Relaxed crystal structures

Cs4PtI2 (Fd-3m), relaxed in PBE:
{"group": "Fd-3m", "origin": 2, "cell": {"a": 15.412}, "sites": [["Pt", "8a", 0.125, 0.125, 0.125], ["I", "16d", 0.5, 0.5, 0.5], ["Cs", "32e", 0.2456, 0.2456, 0.2456]]}

Cs2Pt (P42/mnm), relaxed in PBE:
{"group": "P4_2/mnm", "cell": {"a": 7.8, "c": 5.426}, "sites": [["Pt", "2a", 0, 0, 0], ["Cs", "4f", 0.3106, 0.3106, 0]]}

Cs6PtTe2 (Immm), relaxed in PBE:
{"group": "Immm", "cell": {"a": 6.217, "b": 18.43, "c": 8.775}, "sites": [["Pt", "2a", 0, 0, 0], ["Te", "4g", 0, 0.3357, 0], ["Cs", "4j", 0.5, 0, 0.2314], ["Cs", "8l", 0, 0.159, 0.2408]]}

Cs4PtI2 (Pbam), relaxed in PBE:
{"group": "Pbam", "cell": {"a": 9.612, "b": 15.31, "c": 5.471}, "sites": [["Pt", "2a", 0, 0, 0], ["I", "4h", 0.0775, 0.3183, 0.5], ["Cs", "4h", 0.2125, 0.0491, 0.5], ["Cs", "4g", 0.3639, 0.3039, 0]]}

Cs4PtI2 (Imma), relaxed in PBE:
{"group": "Imma", "cell": {"a": 10.798, "b": 10.686, "c": 16.21}, "sites": [["Pt", "4a", 0, 0, 0], ["I", "4d", 0.25, 0.25, 0.75], ["I", "4e", 0, 0.25, 0.3662], ["Cs", "8h", 0, -0.0058, 0.2052], ["Cs", "8i", 0.2078, 0.25, -0.0075]]}

Cs3PtI (R-3), relaxed in PBE:
{"group": "R-3", "cell": {"a": 9.1, "c": 25.266}, "sites": [["I", "6c", 0, 0, 0.3608], ["Pt", "6c", 0, 0, 0.1547], ["Cs", "18f", 0.3109, 0.0443, 0.2409]]}

Cs4PtI2 (Cmmm), relaxed in PBE:
{"group": "Cmmm", "cell": {"a": 11.332, "b": 15.543, "c": 5.317}, "sites": [["Pt", "2a", 0, 0, 0], ["I", "4f", 0.25, 0.25, 0.5], ["Cs", "4h", 0.1895, 0, 0.5], ["Cs", "4i", 0, 0.2137, 0]]}
